Relaxed structures: monolayer GeSe on Ag(100)

The learned potential PET-MAD placed the sheet on the contact. DFT then relaxed the sheet and the contact's outer planes.

The sheet on a slab of the contact (Ag105Ge20Se20), relaxed in r2SCAN+rVV10:
145
Lattice="-11.3049 4.6279 0 -3.7683 -13.8836 0 0 0 27.5239" pbc="T T F"
Ag -4.845 -11.239 7.059
Ag -8.613 -9.697 7.059
Ag -5.922 -8.595 7.059
Ag -12.382 -8.154 7.059
Ag -3.23 -7.493 7.059
Ag -9.69 -7.052 7.059
Ag -6.998 -5.95 7.059
Ag -13.458 -5.509 7.059
Ag -4.307 -4.848 7.059
Ag -10.767 -4.407 7.059
Ag -1.615 -3.746 7.059
Ag -8.075 -3.306 7.059
Ag -5.383 -2.204 7.059
Ag -11.843 -1.763 7.059
Ag -2.692 -1.102 7.059
Ag -9.152 -0.661 7.059
Ag 0 0 7.059
Ag -6.46 0.441 7.059
Ag -3.768 1.543 7.059
Ag -10.228 1.983 7.059
Ag -7.537 3.085 7.059
Ag -6.729 -10.468 9.064
Ag -4.037 -9.366 9.064
Ag -10.497 -8.925 9.064
Ag -7.806 -7.823 9.064
Ag -14.266 -7.383 9.064
Ag -5.114 -6.721 9.064
Ag -11.574 -6.281 9.064
Ag -2.422 -5.62 9.064
Ag -8.882 -5.179 9.064
Ag -6.191 -4.077 9.064
Ag -12.651 -3.636 9.064
Ag -3.499 -2.975 9.064
Ag -9.959 -2.534 9.064
Ag -0.807 -1.873 9.064
Ag -7.268 -1.432 9.064
Ag -4.576 -0.331 9.064
Ag -11.036 0.11 9.064
Ag -1.884 0.771 9.064
Ag -8.344 1.212 9.064
Ag -5.652 2.314 9.064
Ag -9.421 3.857 9.064
Ag -4.845 -11.239 11.115
Ag -8.613 -9.697 11.115
Ag -5.922 -8.595 11.115
Ag -12.382 -8.154 11.115
Ag -3.23 -7.493 11.115
Ag -9.69 -7.052 11.115
Ag -6.998 -5.95 11.115
Ag -13.458 -5.509 11.115
Ag -4.307 -4.848 11.115
Ag -10.767 -4.407 11.115
Ag -1.615 -3.746 11.115
Ag -8.075 -3.306 11.115
Ag -5.383 -2.204 11.115
Ag -11.843 -1.763 11.115
Ag -2.692 -1.102 11.115
Ag -9.152 -0.661 11.115
Ag 0 0 11.115
Ag -6.46 0.441 11.115
Ag -3.768 1.543 11.115
Ag -10.228 1.983 11.115
Ag -7.537 3.085 11.115
Ag -6.729 -10.468 13.169
Ag -4.037 -9.366 13.169
Ag -10.497 -8.925 13.169
Ag -7.806 -7.823 13.169
Ag -14.266 -7.383 13.169
Ag -5.114 -6.721 13.169
Ag -11.574 -6.281 13.169
Ag -2.422 -5.62 13.169
Ag -8.882 -5.179 13.169
Ag -6.191 -4.077 13.169
Ag -12.651 -3.636 13.169
Ag -3.499 -2.975 13.169
Ag -9.959 -2.534 13.169
Ag -0.807 -1.873 13.169
Ag -7.268 -1.432 13.169
Ag -4.576 -0.331 13.169
Ag -11.036 0.11 13.169
Ag -1.884 0.771 13.169
Ag -8.344 1.212 13.169
Ag -5.652 2.314 13.169
Ag -9.421 3.857 13.169
Ag -4.823 -11.221 15.144
Ag -11.302 -10.766 15.145
Ag -11.808 -1.729 15.134
Ag -7.503 -12.338 15.176
Ag -8.577 -9.709 15.219
Ag -5.899 -8.56 15.215
Ag -12.429 -8.164 15.203
Ag -3.18 -7.498 15.18
Ag -9.714 -7.077 15.153
Ag -7.038 -5.936 15.17
Ag -13.45 -5.512 15.197
Ag -4.319 -4.886 15.228
Ag -10.798 -4.42 15.249
Ag -1.629 -3.736 15.204
Ag -8.104 -3.318 15.184
Ag -5.405 -2.215 15.154
Ag -2.748 -1.104 15.186
Ag -9.089 -0.662 15.214
Ag -0.053 -0.045 15.245
Ag -6.432 0.476 15.23
Ag -10.212 1.961 15.166
Ge -7.987 -10.657 17.711
Ge -4.128 -10.594 17.724
Ge -4.177 -6.012 17.712
Ge -11.687 -5.875 17.735
Ge -7.984 -1.324 17.713
Ge -4.103 -1.28 17.721
Ge -0.371 -1.283 17.727
Ge -7.864 -5.968 17.758
Ge -11.688 -1.446 17.754
Ge -7.892 3.205 17.762
Se -6.071 -12.315 17.936
Se -13.523 -7.698 17.902
Se -9.801 -7.619 17.905
Se -2.218 -3.051 17.901
Se -6.047 -2.989 17.863
Se -6.018 -7.765 17.957
Se -2.32 -7.743 17.994
Se -9.796 -3.167 17.979
Se -6.044 1.431 17.987
Se -9.832 1.573 17.959
Se -7.944 -9.976 20.241
Se -4.153 -5.278 20.211
Se -0.375 -0.649 20.247
Se -4.145 -10.051 20.31
Se -11.651 -9.961 20.252
Se -11.698 -5.341 20.304
Se -7.862 -5.326 20.284
Se -11.683 -0.759 20.263
Se -4.118 -0.75 20.312
Se -7.952 -0.75 20.282
Ge -9.793 -8.251 20.443
Ge -13.533 -8.236 20.423
Ge -6.027 -3.573 20.413
Ge -2.232 -3.639 20.422
Ge -6.059 -12.871 20.475
Ge -6.018 -8.341 20.481
Ge -2.306 -8.315 20.532
Ge -9.785 -3.657 20.496
Ge -9.823 0.946 20.492
Ge -6.031 0.913 20.509

The sheet on a slab of the contact (Ag126Ge20Se20), relaxed in r2SCAN+rVV10:
166
Lattice="-11.3049 4.6279 0 -3.7683 -13.8836 0 0 0 29.6144" pbc="T T F"
Ag -6.729 -10.468 7.091
Ag -4.037 -9.366 7.091
Ag -10.497 -8.925 7.091
Ag -7.806 -7.823 7.091
Ag -14.266 -7.383 7.091
Ag -5.114 -6.721 7.091
Ag -11.574 -6.281 7.091
Ag -2.422 -5.62 7.091
Ag -8.882 -5.179 7.091
Ag -6.191 -4.077 7.091
Ag -12.651 -3.636 7.091
Ag -3.499 -2.975 7.091
Ag -9.959 -2.534 7.091
Ag -0.807 -1.873 7.091
Ag -7.268 -1.432 7.091
Ag -4.576 -0.331 7.091
Ag -11.036 0.11 7.091
Ag -1.884 0.771 7.091
Ag -8.344 1.212 7.091
Ag -5.652 2.314 7.091
Ag -9.421 3.857 7.091
Ag -4.845 -11.239 9.099
Ag -8.613 -9.697 9.099
Ag -5.922 -8.595 9.099
Ag -12.382 -8.154 9.099
Ag -3.23 -7.493 9.099
Ag -9.69 -7.052 9.099
Ag -6.998 -5.95 9.099
Ag -13.458 -5.509 9.099
Ag -4.307 -4.848 9.099
Ag -10.767 -4.407 9.099
Ag -1.615 -3.746 9.099
Ag -8.075 -3.306 9.099
Ag -5.383 -2.204 9.099
Ag -11.843 -1.763 9.099
Ag -2.692 -1.102 9.099
Ag -9.152 -0.661 9.099
Ag 0 0 9.099
Ag -6.46 0.441 9.099
Ag -3.768 1.543 9.099
Ag -10.228 1.983 9.099
Ag -7.537 3.085 9.099
Ag -6.729 -10.468 11.143
Ag -4.037 -9.366 11.143
Ag -10.497 -8.925 11.143
Ag -7.806 -7.823 11.143
Ag -14.266 -7.383 11.143
Ag -5.114 -6.721 11.143
Ag -11.574 -6.281 11.143
Ag -2.422 -5.62 11.143
Ag -8.882 -5.179 11.143
Ag -6.191 -4.077 11.143
Ag -12.651 -3.636 11.143
Ag -3.499 -2.975 11.143
Ag -9.959 -2.534 11.143
Ag -0.807 -1.873 11.143
Ag -7.268 -1.432 11.143
Ag -4.576 -0.331 11.143
Ag -11.036 0.11 11.143
Ag -1.884 0.771 11.143
Ag -8.344 1.212 11.143
Ag -5.652 2.314 11.143
Ag -9.421 3.857 11.143
Ag -4.845 -11.239 13.188
Ag -8.613 -9.697 13.188
Ag -5.922 -8.595 13.188
Ag -12.382 -8.154 13.188
Ag -3.23 -7.493 13.188
Ag -9.69 -7.052 13.188
Ag -6.998 -5.95 13.188
Ag -13.458 -5.509 13.188
Ag -4.307 -4.848 13.188
Ag -10.767 -4.407 13.188
Ag -1.615 -3.746 13.188
Ag -8.075 -3.306 13.188
Ag -5.383 -2.204 13.188
Ag -11.843 -1.763 13.188
Ag -2.692 -1.102 13.188
Ag -9.152 -0.661 13.188
Ag 0 0 13.188
Ag -6.46 0.441 13.188
Ag -3.768 1.543 13.188
Ag -10.228 1.983 13.188
Ag -7.537 3.085 13.188
Ag -6.729 -10.468 15.232
Ag -4.037 -9.366 15.232
Ag -10.497 -8.925 15.232
Ag -7.806 -7.823 15.232
Ag -14.266 -7.383 15.232
Ag -5.114 -6.721 15.232
Ag -11.574 -6.281 15.232
Ag -2.422 -5.62 15.232
Ag -8.882 -5.179 15.232
Ag -6.191 -4.077 15.232
Ag -12.651 -3.636 15.232
Ag -3.499 -2.975 15.232
Ag -9.959 -2.534 15.232
Ag -0.807 -1.873 15.232
Ag -7.268 -1.432 15.232
Ag -4.576 -0.331 15.232
Ag -11.036 0.11 15.232
Ag -1.884 0.771 15.232
Ag -8.344 1.212 15.232
Ag -5.652 2.314 15.232
Ag -9.421 3.857 15.232
Ag -8.575 -9.694 17.239
Ag -5.894 -8.573 17.209
Ag -12.382 -8.12 17.214
Ag -4.26 -4.856 17.242
Ag -10.794 -4.435 17.219
Ag -1.582 -3.708 17.201
Ag -8.118 -3.293 17.237
Ag -9.173 -0.671 17.242
Ag -6.476 0.432 17.222
Ag -3.821 1.54 17.249
Ag -11.293 4.604 17.229
Ag -4.899 -11.286 17.31
Ag -11.276 -10.763 17.29
Ag -3.212 -7.494 17.26
Ag -9.657 -7.069 17.285
Ag -6.981 -5.919 17.277
Ag -13.509 -5.521 17.264
Ag -5.399 -2.245 17.294
Ag -11.866 -1.77 17.309
Ag -2.713 -1.094 17.267
Ag -10.166 1.982 17.279
Ge -5.264 -12.54 19.805
Ge -12.782 -8.051 19.833
Ge -9.112 -8.035 19.785
Ge -5.263 -7.998 19.798
Ge -1.509 -3.452 19.827
Ge -5.299 -3.372 19.792
Ge -12.826 -3.267 19.804
Ge -8.991 -3.344 19.823
Ge -9.118 1.283 19.782
Ge -5.233 1.331 19.788
Se -7.179 -0.379 19.943
Se -7.206 -9.71 20.018
Se -3.35 -9.725 19.987
Se -7.137 -5.134 20.027
Se -10.928 -5 19.977
Se -10.928 -0.558 20.048
Se -3.34 -0.433 19.979
Se -10.953 4.201 20.027
Se -10.935 -9.832 20.053
Se -3.447 -5.116 20.057
Se -5.28 -11.922 22.331
Se -12.78 -7.345 22.324
Se -9.076 -7.345 22.314
Se -1.508 -2.764 22.332
Se -5.285 -2.653 22.293
Se -9.088 1.871 22.349
Se -5.281 -7.434 22.369
Se -12.838 -2.727 22.374
Se -8.998 -2.719 22.35
Se -5.258 1.853 22.378
Ge -3.359 -10.252 22.508
Ge -7.145 -5.714 22.548
Ge -10.924 -5.623 22.517
Ge -7.164 -0.956 22.492
Ge -3.359 -1.012 22.5
Ge -10.929 -10.358 22.576
Ge -7.197 -10.265 22.555
Ge -3.439 -5.697 22.594
Ge -10.919 -1.049 22.565
Ge -10.951 3.572 22.56
